Relaxed structures: Fm-3m Au(111) on P-3m1 BaMg2Sb2(0001)

19 cells of Au(111) on 7 of BaMg2Sb2(0001), with [5-3-2] along [5-4-10]; the film is strained by −0.3% and −0.3% in the plane and +0.4% along its normal. The learned potential PET-MAD placed the film on the substrate, for up to three pairs of terminations. DFT then relaxed up to 6 Å on each side of the interface, with the rest of the substrate held and the rest of the film rigid, and the same atoms of each slab alone.

The interface (Au95Ba21Mg42Sb42), relaxed in r2SCAN+rVV10:
200
Lattice="-2.3879 12.4081 0 -9.5518 -8.2721 0 0 0 48" pbc="T T F"
Mg -9.556 -2.755 7.069
Mg -4.78 -2.755 7.069
Mg -7.168 1.381 7.069
Mg -2.392 1.381 7.069
Mg -9.556 5.517 7.069
Mg -4.78 5.517 7.069
Mg -2.392 9.653 7.069
Sb -9.554 -5.514 7.603
Sb -7.166 -1.378 7.603
Sb -2.39 -1.378 7.603
Sb -9.554 2.758 7.603
Sb -4.778 2.758 7.603
Sb -7.166 6.894 7.603
Sb -2.39 6.894 7.603
Ba -9.55 -8.269 9.907
Ba -7.162 -4.133 9.907
Ba -9.55 0.003 9.907
Ba -4.774 0.003 9.907
Ba -7.162 4.139 9.907
Ba -2.387 4.139 9.907
Ba -4.774 8.275 9.907
Sb -9.552 -2.757 12.09
Sb -4.776 -2.757 12.09
Sb -7.164 1.379 12.09
Sb -2.388 1.379 12.09
Sb -9.552 5.515 12.09
Sb -4.776 5.515 12.09
Sb -2.388 9.651 12.09
Mg -9.552 -5.515 12.967
Mg -7.164 -1.379 12.967
Mg -2.388 -1.379 12.967
Mg -9.552 2.757 12.967
Mg -4.776 2.757 12.967
Mg -7.164 6.893 12.967
Mg -2.388 6.893 12.967
Mg -9.552 -2.757 14.985
Mg -4.776 -2.757 14.985
Mg -7.164 1.379 14.985
Mg -2.388 1.379 14.985
Mg -9.552 5.515 14.985
Mg -4.776 5.515 14.985
Mg -2.388 9.651 14.985
Sb -9.552 -5.515 15.863
Sb -7.164 -1.379 15.863
Sb -2.388 -1.379 15.863
Sb -9.552 2.757 15.863
Sb -4.776 2.757 15.863
Sb -7.164 6.893 15.863
Sb -2.388 6.893 15.863
Ba -7.164 -4.136 18.051
Ba -9.552 0 18.051
Ba -4.776 0 18.051
Ba 0 0 18.051
Ba -7.164 4.136 18.051
Ba -2.388 4.136 18.051
Ba -4.776 8.272 18.051
Sb -9.552 -2.757 20.238
Sb -4.776 -2.757 20.238
Sb -7.164 1.379 20.238
Sb -2.388 1.379 20.238
Sb -9.552 5.515 20.238
Sb -4.776 5.515 20.238
Sb -2.388 9.651 20.238
Mg -9.552 -5.515 21.116
Mg -7.164 -1.379 21.116
Mg -2.388 -1.379 21.116
Mg -9.552 2.757 21.116
Mg -4.776 2.757 21.116
Mg -7.164 6.893 21.116
Mg -2.388 6.893 21.116
Mg -9.552 -2.757 23.134
Mg -4.776 -2.757 23.134
Mg -7.164 1.379 23.134
Mg -2.388 1.379 23.134
Mg -9.552 5.515 23.134
Mg -4.776 5.515 23.134
Mg -2.388 9.651 23.134
Sb -9.552 -5.515 24.012
Sb -7.164 -1.379 24.012
Sb -2.388 -1.379 24.012
Sb -9.552 2.757 24.012
Sb -4.776 2.757 24.012
Sb -7.164 6.893 24.012
Sb -2.388 6.893 24.012
Ba -7.174 -4.11 26.146
Ba -2.398 12.378 26.131
Ba -9.558 -0.012 26.2
Ba -4.783 -0.009 26.153
Ba -7.126 4.137 26.159
Ba -2.391 4.15 26.206
Ba -4.765 8.253 26.219
Sb -9.561 5.529 28.155
Sb -2.402 1.34 28.296
Sb -4.778 -2.731 28.372
Sb -7.157 1.381 28.35
Sb -2.321 9.678 28.424
Sb -9.54 -2.832 28.459
Sb -4.819 5.538 28.546
Mg -9.564 -5.677 29.1
Mg -7.171 -1.356 29.119
Mg -2.37 -1.41 29.112
Mg -4.749 2.703 29.121
Mg -9.434 2.874 29.111
Mg -2.343 6.898 29.136
Mg -7.318 6.955 29.133
Au -2.395 2.317 31.015
Au -9.464 5.339 30.983
Au -6.097 9.061 31.04
Au -7.97 0.595 31.085
Au -8.594 -2.299 31.222
Au -3.284 9.929 31.157
Au -6.432 -4.25 31.341
Au -0.281 0.384 31.317
Au -7.352 3.382 31.289
Au -4.56 4.303 31.253
Au -1.777 5.144 31.279
Au -3.976 7.104 31.303
Au -5.789 -1.39 31.416
Au -10.713 -0.289 31.379
Au -5.198 1.427 31.442
Au -3.053 -0.473 31.489
Au -6.707 6.177 31.527
Au -9.169 -5.092 31.576
Au -10.13 2.529 31.567
Au -2.929 3.881 33.61
Au -4.477 8.716 33.595
Au -7.002 -2.64 33.709
Au -1.392 -0.92 33.72
Au -9.064 -0.656 33.657
Au -6.344 0.192 33.749
Au -0.876 1.937 33.746
Au -5.704 3.081 33.717
Au -10.622 4.185 33.746
Au -7.889 4.944 33.73
Au -2.33 6.725 33.718
Au -7.182 7.865 33.736
Au -7.524 -5.474 33.77
Au -9.746 -3.457 33.783
Au -4.192 -1.767 33.767
Au -3.578 1.102 33.777
Au -11.268 1.26 33.795
Au -8.432 2.115 33.752
Au -5.048 5.863 33.791
Au -8.726 -6.69 36.097
Au -8.098 -3.86 36.097
Au -5.333 -2.989 36.097
Au -2.568 -2.118 36.097
Au -10.234 -1.901 36.097
Au -7.469 -1.03 36.097
Au -4.704 -0.159 36.097
Au -1.939 0.711 36.097
Au -9.606 0.929 36.097
Au -6.841 1.8 36.097
Au -4.076 2.671 36.097
Au -1.311 3.541 36.097
Au -8.977 3.759 36.097
Au -6.212 4.63 36.097
Au -3.448 5.501 36.097
Au -8.349 6.589 36.097
Au -5.584 7.46 36.097
Au -2.819 8.331 36.097
Au -2.191 11.16 36.097
Au -9.228 -5.099 38.479
Au -6.463 -4.228 38.479
Au -8.599 -2.269 38.479
Au -5.834 -1.398 38.479
Au -3.069 -0.528 38.479
Au -10.736 -0.31 38.479
Au -0.304 0.343 38.479
Au -7.971 0.561 38.479
Au -5.206 1.432 38.479
Au -2.441 2.302 38.479
Au -10.107 2.52 38.479
Au -7.342 3.391 38.479
Au -4.577 4.261 38.479
Au -1.813 5.132 38.479
Au -9.479 5.35 38.479
Au -6.714 6.221 38.479
Au -3.949 7.091 38.479
Au -6.086 9.051 38.479
Au -3.321 9.921 38.479
Au -7.592 -5.462 40.92
Au -9.729 -3.502 40.92
Au -6.964 -2.632 40.92
Au -4.199 -1.761 40.92
Au -1.434 -0.89 40.92
Au -9.1 -0.672 40.92
Au -6.335 0.198 40.92
Au -3.57 1.069 40.92
Au -11.237 1.287 40.92
Au -0.805 1.94 40.92
Au -8.472 2.157 40.92
Au -5.707 3.028 40.92
Au -2.942 3.899 40.92
Au -10.608 4.117 40.92
Au -7.843 4.987 40.92
Au -5.079 5.858 40.92
Au -2.314 6.729 40.92
Au -7.215 7.817 40.92
Au -4.45 8.688 40.92

The strained slab of Fm-3m Au(111) alone (Au95), relaxed in r2SCAN+rVV10:
95
Lattice="-2.3879 12.4081 0 -9.5518 -8.2721 0 0 0 23.04" pbc="T T F"
Au -9.211 -5.103 6.783
Au -6.446 -4.232 6.783
Au -8.583 -2.273 6.783
Au -5.818 -1.402 6.783
Au -3.053 -0.531 6.783
Au -10.719 -0.313 6.783
Au -0.288 0.34 6.783
Au -7.954 0.557 6.784
Au -5.189 1.428 6.783
Au -2.424 2.299 6.783
Au -10.091 2.517 6.783
Au -7.326 3.387 6.784
Au -4.561 4.258 6.783
Au -1.796 5.129 6.783
Au -9.463 5.346 6.783
Au -6.697 6.217 6.783
Au -3.932 7.088 6.783
Au -6.069 9.047 6.783
Au -3.304 9.918 6.783
Au -7.59 -5.468 9.175
Au -9.726 -3.509 9.175
Au -6.961 -2.638 9.175
Au -4.196 -1.767 9.175
Au -1.431 -0.897 9.175
Au -9.098 -0.679 9.175
Au -6.333 0.192 9.175
Au -3.567 1.063 9.175
Au -11.234 1.28 9.175
Au -0.802 1.934 9.175
Au -8.469 2.151 9.175
Au -5.704 3.022 9.175
Au -2.939 3.892 9.175
Au -10.606 4.11 9.175
Au -7.841 4.981 9.175
Au -5.076 5.852 9.175
Au -2.311 6.722 9.175
Au -7.212 7.811 9.175
Au -4.447 8.682 9.175
Au -8.713 -6.703 11.527
Au -8.084 -3.873 11.527
Au -5.319 -3.002 11.527
Au -2.554 -2.131 11.527
Au -10.221 -1.914 11.527
Au -7.456 -1.043 11.527
Au -4.691 -0.172 11.527
Au -1.926 0.699 11.527
Au -9.592 0.916 11.527
Au -6.827 1.787 11.527
Au -4.062 2.658 11.527
Au -1.297 3.529 11.527
Au -8.964 3.746 11.527
Au -6.199 4.617 11.527
Au -3.434 5.488 11.527
Au -8.335 6.576 11.527
Au -5.571 7.447 11.527
Au -2.806 8.318 11.527
Au -2.177 11.148 11.527
Au -9.214 -5.112 13.909
Au -6.449 -4.241 13.909
Au -8.586 -2.282 13.909
Au -5.821 -1.411 13.909
Au -3.056 -0.54 13.909
Au -10.722 -0.323 13.909
Au -0.291 0.33 13.909
Au -7.957 0.548 13.909
Au -5.192 1.419 13.909
Au -2.427 2.29 13.909
Au -10.094 2.507 13.909
Au -7.329 3.378 13.909
Au -4.564 4.249 13.909
Au -1.799 5.12 13.909
Au -9.466 5.337 13.909
Au -6.7 6.208 13.909
Au -3.935 7.079 13.909
Au -6.072 9.038 13.909
Au -3.307 9.909 13.909
Au -7.579 -5.474 16.35
Au -9.715 -3.515 16.35
Au -6.95 -2.645 16.35
Au -4.185 -1.774 16.35
Au -1.42 -0.903 16.35
Au -9.087 -0.685 16.35
Au -6.322 0.185 16.35
Au -3.557 1.056 16.35
Au -11.223 1.274 16.35
Au -0.792 1.927 16.35
Au -8.458 2.145 16.35
Au -5.693 3.015 16.35
Au -2.928 3.886 16.35
Au -10.595 4.104 16.35
Au -7.83 4.974 16.35
Au -5.065 5.845 16.35
Au -2.3 6.716 16.35
Au -7.201 7.804 16.35
Au -4.436 8.675 16.35
